Relaxed surfaces of Ga2O3 (R-3c)

Miller indices refer to the conventional cell with roughly a = 5.0 Å, c = 13.4 Å. A slab's termination, or an adsorbate's site, needn't be the most stable one. Unless it was free, the lattice is the bulk crystal's, which may come from another functional.

A (11-20) slab (20 Ga and 30 O atoms), relaxed in r2SCAN+rVV10:
50
Lattice="5.3106 0 0 0.6489 7.2483 0 0 0 25.846" pbc="T T F"
O 3.142 5.436 6.934
O 0.791 0.711 7.223
O 4.844 2.913 7.223
Ga 4.414 4.603 7.901
Ga 1.87 6.27 7.901
Ga 4.401 1.091 7.998
Ga 1.234 2.533 7.998
O 1.198 4.365 8.609
O 5.086 6.507 8.609
O 2.818 1.812 8.805
O 0.162 1.812 9.558
O 3.828 4.325 9.706
O 2.456 6.547 9.706
Ga 1.931 4.676 10.375
Ga 4.353 6.197 10.375
Ga 1.642 1.032 10.475
Ga 3.993 2.593 10.475
O 3.527 0.719 11.168
O 2.108 2.905 11.168
O 0.487 5.436 11.379
O 3.142 5.436 11.95
O 0.867 0.711 12.194
O 4.768 2.913 12.194
Ga 4.276 1.055 12.932
Ga 1.359 2.569 12.932
Ga 4.601 4.68 12.914
Ga 1.683 6.193 12.914
O 1.192 4.336 13.653
O 5.092 6.537 13.653
O 2.818 1.812 13.896
O 0.162 1.812 14.467
O 3.851 4.343 14.678
O 2.433 6.53 14.678
Ga 1.966 4.656 15.371
Ga 4.318 6.217 15.371
Ga 1.607 1.052 15.471
Ga 4.028 2.572 15.471
O 3.503 0.701 16.14
O 2.132 2.923 16.14
O 0.487 5.436 16.288
O 3.142 5.436 17.041
O 0.874 0.741 17.238
O 4.762 2.883 17.238
Ga 4.726 4.715 17.848
Ga 1.558 6.157 17.848
Ga 4.09 0.979 17.945
Ga 1.545 2.646 17.945
O 1.116 4.335 18.623
O 5.168 6.537 18.623
O 2.818 1.812 18.912

A (11-20) slab (32 Ga and 48 O atoms), relaxed in r2SCAN+rVV10 with the first 26 atoms held:
80
Lattice="5.3106 0 0 0.6489 7.2483 0 0 0 33.3095" pbc="T T F"
O 1.194 4.336 13.678
O 5.09 6.536 13.678
O 2.818 1.812 13.9
O 0.162 1.812 14.433
O 3.85 4.336 14.656
O 2.434 6.536 14.656
Ga 1.629 1.047 15.411
Ga 4.007 2.577 15.411
Ga 1.953 4.672 15.411
Ga 4.331 6.201 15.411
O 3.525 0.712 16.166
O 2.11 2.912 16.166
O 0.487 5.436 16.388
O 3.142 5.436 16.921
O 0.87 0.712 17.143
O 4.765 2.912 17.143
Ga 4.284 1.047 17.899
Ga 1.351 2.577 17.899
Ga 4.608 4.672 17.899
Ga 1.676 6.201 17.899
O 1.194 4.336 18.654
O 5.09 6.536 18.654
O 2.818 1.812 18.876
O 0.162 1.812 19.409
O 3.85 4.336 19.631
O 2.434 6.536 19.631
O 3.142 5.436 6.934
O 0.791 0.71 7.225
O 4.844 2.914 7.225
Ga 4.416 4.605 7.902
Ga 1.868 6.268 7.902
Ga 4.402 1.091 8.001
Ga 1.233 2.533 8.001
O 1.199 4.365 8.611
O 5.085 6.507 8.611
O 2.818 1.812 8.807
O 0.162 1.812 9.559
O 3.83 4.327 9.706
O 2.454 6.546 9.706
Ga 1.933 4.679 10.378
Ga 4.351 6.194 10.378
Ga 1.64 1.029 10.476
Ga 3.995 2.595 10.476
O 3.528 0.717 11.17
O 2.107 2.907 11.17
O 0.487 5.436 11.389
O 3.142 5.436 11.943
O 0.87 0.708 12.191
O 4.765 2.916 12.191
Ga 4.286 1.042 12.927
Ga 1.349 2.582 12.927
Ga 4.598 4.686 12.919
Ga 1.686 6.186 12.919
Ga 1.631 1.042 20.382
Ga 4.004 2.582 20.382
Ga 1.942 4.686 20.39
Ga 4.342 6.186 20.39
O 3.526 0.708 21.119
O 2.11 2.916 21.119
O 0.487 5.436 21.366
O 3.142 5.436 21.92
O 0.873 0.717 22.139
O 4.762 2.907 22.139
Ga 4.296 1.029 22.833
Ga 1.339 2.595 22.833
Ga 4.588 4.679 22.931
Ga 1.696 6.194 22.931
O 1.175 4.327 23.604
O 5.109 6.546 23.604
O 2.818 1.812 23.75
O 0.162 1.812 24.502
O 3.855 4.365 24.698
O 2.429 6.507 24.698
Ga 1.746 1.091 25.308
Ga 3.889 2.533 25.308
Ga 1.76 4.605 25.408
Ga 4.524 6.268 25.408
O 3.446 0.71 26.084
O 2.189 2.914 26.084
O 0.487 5.436 26.375
